Relaxed structures from a DFT study of CH adsorbed on Rh(111) precovered with 23.8 B per nm²

They can include metastable forms and reference structures, such as a clean host or a free molecule. Learned potentials proposed many of the starting structures, and made any amorphous part.

A slab (B24CHRh64), relaxed in rev-vdW-DF2 with the first 32 atoms held:
90
Lattice="10.7803 0 0 -5.3901 9.336 0 0 0 25" pbc="T T F"
Rh 0 1.556 6
Rh 2.695 1.556 6
Rh 5.39 1.556 6
Rh 8.085 1.556 6
Rh -1.347 3.89 6
Rh 1.347 3.89 6
Rh 4.043 3.89 6
Rh 6.738 3.89 6
Rh -2.695 6.224 6
Rh 0 6.224 6
Rh 2.695 6.224 6
Rh 5.39 6.224 6
Rh -4.043 8.558 6
Rh -1.348 8.558 6
Rh 1.348 8.558 6
Rh 4.043 8.558 6
Rh 1.347 0.778 8.2
Rh 4.043 0.778 8.2
Rh 6.738 0.778 8.2
Rh 9.433 0.778 8.2
Rh 0 3.112 8.2
Rh 2.695 3.112 8.2
Rh 5.39 3.112 8.2
Rh 8.085 3.112 8.2
Rh -1.347 5.446 8.2
Rh 1.347 5.446 8.2
Rh 4.043 5.446 8.2
Rh 6.738 5.446 8.2
Rh -2.695 7.78 8.2
Rh 0 7.78 8.2
Rh 2.695 7.78 8.2
Rh 5.39 7.78 8.2
Rh 4.091 2.356 10.294
Rh 6.724 2.381 10.303
Rh -0.003 4.691 10.296
Rh 8.093 0.037 10.44
Rh -1.315 2.35 10.372
Rh 1.37 2.308 10.435
Rh -4.002 6.97 10.415
Rh -1.33 6.987 10.384
Rh 1.329 7.048 10.392
Rh 3.968 6.953 10.412
Rh 0.01 0.03 10.506
Rh -2.687 4.653 10.461
Rh 2.688 4.667 10.453
Rh -2.618 9.32 10.476
Rh 5.425 0.023 10.551
Rh 5.41 4.664 10.763
B 5.32 7.618 11.748
B 2.772 3.003 11.943
B -1.185 5.41 11.94
B 6.968 3.597 11.989
B 1.571 8.411 12.02
B 1.828 1.09 12.137
B 9.243 1.266 12.123
B 3.84 4.694 12.216
Rh 0.93 3.955 12.495
Rh 7.131 1.307 12.61
Rh 4.008 1.374 12.611
Rh 2.281 6.276 12.718
Rh -1.383 8.08 12.695
Rh -1.773 3.374 12.813
Rh -3.994 8.484 12.893
Rh -3.149 5.784 12.973
Rh 3.801 8.647 12.993
Rh 4.971 6.139 13.258
Rh 0.094 1.49 13.515
Rh 5.891 3.472 13.718
Rh 3.184 3.719 13.975
Rh -0.565 5.72 13.959
Rh 1.077 8.46 14.069
B 5.892 1.29 14.253
B -0.229 3.563 14.27
B -2.355 7.077 14.357
B 5.398 9.026 14.487
B 4.404 2.073 14.627
B 6.427 5.181 14.618
B 4.577 0.219 14.7
B 1.298 2.877 14.655
B 1.155 4.571 14.701
B 1.454 6.241 14.678
B 2.751 7.303 14.733
B -0.747 7.71 14.713
Rh 2.494 1.122 14.817
B 4.343 7.583 14.85
B -3.73 8.397 15.034
B 5.777 6.508 15.235
B -2.099 8.526 15.27
C 5.665 7.975 15.788
H 5.542 8.25 16.84

A slab (B24CHRh64), relaxed in rev-vdW-DF2 with the first 32 atoms held:
90
Lattice="10.7803 0 0 -5.3901 9.336 0 0 0 25" pbc="T T F"
Rh 0 1.556 6
Rh 2.695 1.556 6
Rh 5.39 1.556 6
Rh 8.085 1.556 6
Rh -1.347 3.89 6
Rh 1.347 3.89 6
Rh 4.043 3.89 6
Rh 6.738 3.89 6
Rh -2.695 6.224 6
Rh 0 6.224 6
Rh 2.695 6.224 6
Rh 5.39 6.224 6
Rh -4.043 8.558 6
Rh -1.348 8.558 6
Rh 1.348 8.558 6
Rh 4.043 8.558 6
Rh 1.347 0.778 8.2
Rh 4.043 0.778 8.2
Rh 6.738 0.778 8.2
Rh 9.433 0.778 8.2
Rh 0 3.112 8.2
Rh 2.695 3.112 8.2
Rh 5.39 3.112 8.2
Rh 8.085 3.112 8.2
Rh -1.347 5.446 8.2
Rh 1.347 5.446 8.2
Rh 4.043 5.446 8.2
Rh 6.738 5.446 8.2
Rh -2.695 7.78 8.2
Rh 0 7.78 8.2
Rh 2.695 7.78 8.2
Rh 5.39 7.78 8.2
Rh -4.005 7.053 10.259
Rh 0.018 0.056 10.441
Rh 4.035 2.311 10.414
Rh 6.735 2.314 10.401
Rh -1.337 2.397 10.391
Rh 1.344 2.387 10.389
Rh -2.716 4.726 10.376
Rh -0.008 4.734 10.442
Rh 2.66 4.686 10.417
Rh -1.367 7.006 10.383
Rh 1.333 7.027 10.399
Rh 0.005 9.283 10.352
Rh 5.415 4.653 10.455
Rh 4.063 7.012 10.454
Rh 2.696 9.306 10.473
Rh -2.678 9.329 10.638
B 4.128 5.353 11.934
B -4.267 8.402 11.914
B 8.495 3.505 12.022
B -0.657 1.306 12.056
B 4.843 3.428 12.096
B 1.916 8.447 12.193
B 3.149 1.172 12.293
B 0.468 5.552 12.296
Rh 5.331 1.299 12.562
Rh 2.687 3.245 12.62
Rh 5.987 6.442 12.589
Rh -0.06 7.63 12.61
Rh 8.159 1.53 12.658
Rh -0.182 3.381 12.726
Rh 2.477 6.353 12.759
Rh -1.939 5.442 12.872
Rh 4.221 8.622 12.855
Rh 1.081 1.037 13.088
Rh 6.646 3.67 13.154
Rh -2.639 8.23 13.374
B -4.721 8.534 13.935
Rh 4.422 4.871 14.078
B 7.044 5.42 14.063
B 6.728 1.913 14.241
B 1.286 2.973 14.231
Rh 1.691 8.993 14.314
Rh 3.417 1.326 14.476
B 5.059 2.698 14.481
Rh 0.404 5.451 14.462
B 4.979 7.322 14.517
B -0.601 8.828 14.545
B 6.655 7.064 14.607
B -2.567 6.438 14.713
B -1.131 7.134 14.663
B 3.142 3.377 14.772
B 5.464 1.039 14.865
B 2.522 5.221 14.938
B 3.498 6.741 14.855
B 1.904 6.902 15.099
B 0.396 7.523 15.079
C 1.715 3.875 15.455
H 1.463 3.703 16.506

A slab (B24CHRh64), relaxed in rev-vdW-DF2 with the first 32 atoms held:
90
Lattice="10.7803 0 0 -5.3901 9.336 0 0 0 25" pbc="T T F"
Rh 0 1.556 6
Rh 2.695 1.556 6
Rh 5.39 1.556 6
Rh 8.085 1.556 6
Rh -1.347 3.89 6
Rh 1.347 3.89 6
Rh 4.043 3.89 6
Rh 6.738 3.89 6
Rh -2.695 6.224 6
Rh 0 6.224 6
Rh 2.695 6.224 6
Rh 5.39 6.224 6
Rh -4.043 8.558 6
Rh -1.348 8.558 6
Rh 1.348 8.558 6
Rh 4.043 8.558 6
Rh 1.347 0.778 8.2
Rh 4.043 0.778 8.2
Rh 6.738 0.778 8.2
Rh 9.433 0.778 8.2
Rh 0 3.112 8.2
Rh 2.695 3.112 8.2
Rh 5.39 3.112 8.2
Rh 8.085 3.112 8.2
Rh -1.347 5.446 8.2
Rh 1.347 5.446 8.2
Rh 4.043 5.446 8.2
Rh 6.738 5.446 8.2
Rh -2.695 7.78 8.2
Rh 0 7.78 8.2
Rh 2.695 7.78 8.2
Rh 5.39 7.78 8.2
Rh 4.024 2.345 10.322
Rh 5.38 0.012 10.375
Rh 8.049 0.065 10.412
Rh 1.378 2.304 10.362
Rh -1.352 2.353 10.396
Rh 6.673 2.362 10.398
Rh 0.053 4.654 10.4
Rh 2.695 4.657 10.386
Rh -3.984 6.962 10.403
Rh -1.342 6.994 10.403
Rh 1.286 7.015 10.416
Rh 3.96 6.973 10.431
Rh -2.642 9.327 10.408
Rh -0.008 0.069 10.499
Rh 5.39 4.661 10.544
Rh 8.084 4.663 10.479
B 5.387 7.687 11.695
B 2.2 8.106 11.894
B -0.841 5.68 11.992
B 7.332 3.64 12.114
B 3.961 4.822 12.078
B 1.615 1.315 12.224
B 9.886 1.362 12.15
B 3.196 2.524 12.267
Rh 5.117 1.614 12.527
Rh 1.472 3.727 12.525
Rh 7.863 1.627 12.644
Rh -1.148 8.323 12.633
Rh -3.817 8.598 12.717
Rh -1.241 3.673 12.769
Rh 2.535 6.258 12.861
Rh -2.745 5.983 13.046
Rh 5.306 6.114 13.09
Rh 4.104 8.68 13.074
Rh 1.403 8.753 13.736
Rh 0.253 1.519 13.883
Rh -0.007 5.899 13.896
Rh 6.536 3.715 13.982
Rh 3.73 3.845 13.987
Rh 2.951 1.213 14.149
B 6.479 1.474 14.295
B 0.221 3.749 14.327
B -1.711 7.135 14.381
B 5.086 0.443 14.635
B 4.969 2.242 14.577
B 1.741 2.911 14.593
B 2.797 7.636 14.58
B -5.026 8.765 14.563
B 6.678 5.655 14.67
B -0.234 7.952 14.655
B 1.643 4.602 14.79
B 4.66 7.405 14.829
B -3.266 8.469 14.808
B 2.764 5.755 15.013
B -1.659 8.721 15.007
B 6.345 7.25 15.103
C 3.484 6.888 15.751
H 3.415 7.12 16.817

A slab (B24CHRh64), relaxed in rev-vdW-DF2 with the first 32 atoms held:
90
Lattice="10.7803 0 0 -5.3901 9.336 0 0 0 25" pbc="T T F"
Rh 0 1.556 6
Rh 2.695 1.556 6
Rh 5.39 1.556 6
Rh 8.085 1.556 6
Rh -1.347 3.89 6
Rh 1.347 3.89 6
Rh 4.043 3.89 6
Rh 6.738 3.89 6
Rh -2.695 6.224 6
Rh 0 6.224 6
Rh 2.695 6.224 6
Rh 5.39 6.224 6
Rh -4.043 8.558 6
Rh -1.348 8.558 6
Rh 1.348 8.558 6
Rh 4.043 8.558 6
Rh 1.347 0.778 8.2
Rh 4.043 0.778 8.2
Rh 6.738 0.778 8.2
Rh 9.433 0.778 8.2
Rh 0 3.112 8.2
Rh 2.695 3.112 8.2
Rh 5.39 3.112 8.2
Rh 8.085 3.112 8.2
Rh -1.347 5.446 8.2
Rh 1.347 5.446 8.2
Rh 4.043 5.446 8.2
Rh 6.738 5.446 8.2
Rh -2.695 7.78 8.2
Rh 0 7.78 8.2
Rh 2.695 7.78 8.2
Rh 5.39 7.78 8.2
Rh 9.409 2.371 10.327
Rh 2.699 4.638 10.296
Rh -2.711 4.768 10.289
Rh 0.009 0.026 10.433
Rh 6.673 2.332 10.381
Rh 0.043 4.688 10.352
Rh -4.028 7.026 10.425
Rh -1.33 7.024 10.383
Rh 1.35 7.007 10.437
Rh 0.01 9.306 10.379
Rh 2.712 9.3 10.413
Rh 1.328 2.366 10.486
Rh 4.04 6.993 10.453
Rh 3.985 2.32 10.565
Rh 5.364 4.675 10.569
Rh 2.677 0 10.665
B 7.968 3.423 11.743
B -0.516 1.543 11.991
B 3.776 5.319 11.999
B -4.317 8.347 12.028
B 1.71 8.785 12.134
B 4.68 3.501 12.208
B -0.265 5.731 12.172
B 3.092 1.297 12.301
Rh 1.549 4.583 12.54
Rh 8.066 1.565 12.582
Rh -2.366 5.963 12.615
Rh 5.278 1.339 12.666
Rh -0.887 3.524 12.739
Rh -0.044 7.784 12.674
Rh 5.497 6.488 12.841
Rh 4.448 8.993 12.907
Rh 2.683 6.951 12.978
Rh 6.556 3.925 13.225
Rh 1.155 1.601 13.28
Rh -2.634 8.59 13.394
Rh 3.883 4.369 13.994
B 6.976 5.722 14.121
B -4.596 9.018 14.076
B 6.841 2.066 14.228
B 0.555 3.541 14.23
B 2.217 3.1 14.325
Rh 1.75 9.222 14.345
Rh -0.188 5.641 14.375
B 5.258 2.819 14.502
B -4.152 7.375 14.567
B 4.997 7.833 14.646
Rh 3.544 1.575 14.667
B -2.522 6.712 14.664
B 1.759 4.63 14.83
B -0.442 9.068 14.766
B 1.994 6.252 14.923
B -1.123 7.549 14.879
B 3.372 7.705 14.877
B 5.606 1.25 15.015
B 0.597 7.553 14.995
C 2.069 7.608 15.778
H 2.053 7.739 16.865

A slab (B24CHRh64), relaxed in rev-vdW-DF2 with the first 32 atoms held:
90
Lattice="10.7803 0 0 -5.3901 9.336 0 0 0 25" pbc="T T F"
Rh 0 1.556 6
Rh 2.695 1.556 6
Rh 5.39 1.556 6
Rh 8.085 1.556 6
Rh -1.347 3.89 6
Rh 1.347 3.89 6
Rh 4.043 3.89 6
Rh 6.738 3.89 6
Rh -2.695 6.224 6
Rh 0 6.224 6
Rh 2.695 6.224 6
Rh 5.39 6.224 6
Rh -4.043 8.558 6
Rh -1.348 8.558 6
Rh 1.348 8.558 6
Rh 4.043 8.558 6
Rh 1.347 0.778 8.2
Rh 4.043 0.778 8.2
Rh 6.738 0.778 8.2
Rh 9.433 0.778 8.2
Rh 0 3.112 8.2
Rh 2.695 3.112 8.2
Rh 5.39 3.112 8.2
Rh 8.085 3.112 8.2
Rh -1.347 5.446 8.2
Rh 1.347 5.446 8.2
Rh 4.043 5.446 8.2
Rh 6.738 5.446 8.2
Rh -2.695 7.78 8.2
Rh 0 7.78 8.2
Rh 2.695 7.78 8.2
Rh 5.39 7.78 8.2
Rh 4.087 2.36 10.302
Rh 6.718 2.38 10.291
Rh 0.005 4.69 10.303
Rh 8.086 0.043 10.401
Rh -1.313 2.332 10.386
Rh 1.363 2.309 10.419
Rh -4.011 6.97 10.411
Rh -1.33 6.987 10.376
Rh 3.984 6.961 10.443
Rh 1.332 7.051 10.389
Rh 0.009 0.005 10.502
Rh -2.676 4.651 10.452
Rh 2.696 4.672 10.466
Rh -2.628 9.322 10.46
Rh 5.419 0.03 10.552
Rh 5.418 4.673 10.796
B 5.359 7.5 11.845
B 2.793 3.029 11.94
B -1.185 5.407 11.936
B 7.021 3.601 11.974
B 1.643 8.416 12.009
B 1.756 1.128 12.126
B 9.347 1.312 12.192
B 3.865 4.873 12.236
Rh 0.946 3.924 12.496
Rh 3.956 1.373 12.626
Rh 7.192 1.354 12.588
Rh 2.254 6.287 12.729
Rh -1.327 8.087 12.674
Rh -1.731 3.38 12.835
Rh -3.953 8.51 12.834
Rh -3.144 5.803 12.941
Rh 3.81 8.678 12.894
Rh 4.935 6.168 13.526
Rh 0.139 1.475 13.652
Rh 5.922 3.521 13.672
Rh 3.223 3.758 13.961
Rh -0.577 5.707 13.955
Rh 1.109 8.518 14.04
B 5.934 1.355 14.206
B -0.183 3.57 14.3
B -2.359 7.14 14.317
B 4.447 2.128 14.606
B 6.583 5.223 14.627
B 5.505 8.94 14.58
B 4.636 0.275 14.664
B 1.359 2.918 14.685
B 1.189 4.617 14.68
B 1.389 6.309 14.689
B 2.718 7.303 14.746
B -0.691 7.707 14.669
Rh 2.562 1.179 14.934
B 4.199 7.876 14.876
B -3.633 8.449 15.01
B -2.012 8.565 15.228
B 5.784 7.51 15.457
C 5.8 6.001 15.668
H 5.106 5.519 16.365

A slab (B24Rh64), relaxed in rev-vdW-DF2 with the first 32 atoms held:
88
Lattice="10.7803 0 0 -5.3901 9.336 0 0 0 25" pbc="T T F"
Rh 0 1.556 6
Rh 2.695 1.556 6
Rh 5.39 1.556 6
Rh 8.085 1.556 6
Rh -1.347 3.89 6
Rh 1.347 3.89 6
Rh 4.043 3.89 6
Rh 6.738 3.89 6
Rh -2.695 6.224 6
Rh 0 6.224 6
Rh 2.695 6.224 6
Rh 5.39 6.224 6
Rh -4.043 8.558 6
Rh -1.348 8.558 6
Rh 1.348 8.558 6
Rh 4.043 8.558 6
Rh 1.347 0.778 8.2
Rh 4.043 0.778 8.2
Rh 6.738 0.778 8.2
Rh 9.433 0.778 8.2
Rh 0 3.112 8.2
Rh 2.695 3.112 8.2
Rh 5.39 3.112 8.2
Rh 8.085 3.112 8.2
Rh -1.347 5.446 8.2
Rh 1.347 5.446 8.2
Rh 4.043 5.446 8.2
Rh 6.738 5.446 8.2
Rh -2.695 7.78 8.2
Rh 0 7.78 8.2
Rh 2.695 7.78 8.2
Rh 5.39 7.78 8.2
Rh -4 7.04 10.28
Rh 0.012 9.283 10.347
Rh 0.02 0.04 10.43
Rh 4.022 2.296 10.418
Rh 6.737 2.316 10.403
Rh -1.327 2.398 10.388
Rh 1.349 2.392 10.399
Rh 5.4 4.649 10.45
Rh -2.716 4.719 10.386
Rh 2.658 4.706 10.358
Rh -1.356 7.012 10.393
Rh 1.342 7.028 10.377
Rh 4.06 6.995 10.443
Rh -0.008 4.738 10.481
Rh 2.704 9.306 10.464
Rh -2.68 9.328 10.654
B -4.292 8.323 11.901
B -0.627 1.314 12.038
B 8.575 3.515 12.032
B 4.115 5.203 12.013
B 4.872 3.379 12.083
B 1.954 8.466 12.197
B 3.194 1.239 12.319
B 0.483 5.549 12.344
Rh 5.322 1.254 12.592
Rh 8.19 1.535 12.637
Rh 2.737 3.391 12.578
Rh 5.924 6.351 12.603
Rh 0.001 7.674 12.599
Rh 2.512 6.351 12.711
Rh -0.132 3.355 12.781
Rh 4.26 8.619 12.849
Rh -1.84 5.453 12.85
Rh 1.155 1.023 13.001
Rh 6.68 3.685 13.121
Rh -2.556 8.261 13.346
B -4.632 8.519 13.858
B 7.14 5.424 14.016
B 6.802 1.906 14.224
B 1.385 2.684 14.201
Rh 4.41 4.834 14.21
Rh 1.779 9.026 14.319
Rh 3.431 1.638 14.503
B 5.223 2.753 14.464
Rh 0.483 5.522 14.485
B 5.059 7.336 14.481
B -0.659 8.948 14.488
B -4.066 7.054 14.57
B 2.409 3.858 14.722
B -2.502 6.439 14.688
B 3.481 7.015 14.685
B -1.118 7.222 14.663
B 5.485 1.088 14.867
B 2.567 5.51 14.931
B 0.398 7.632 15.042
B 1.908 7.03 15.191
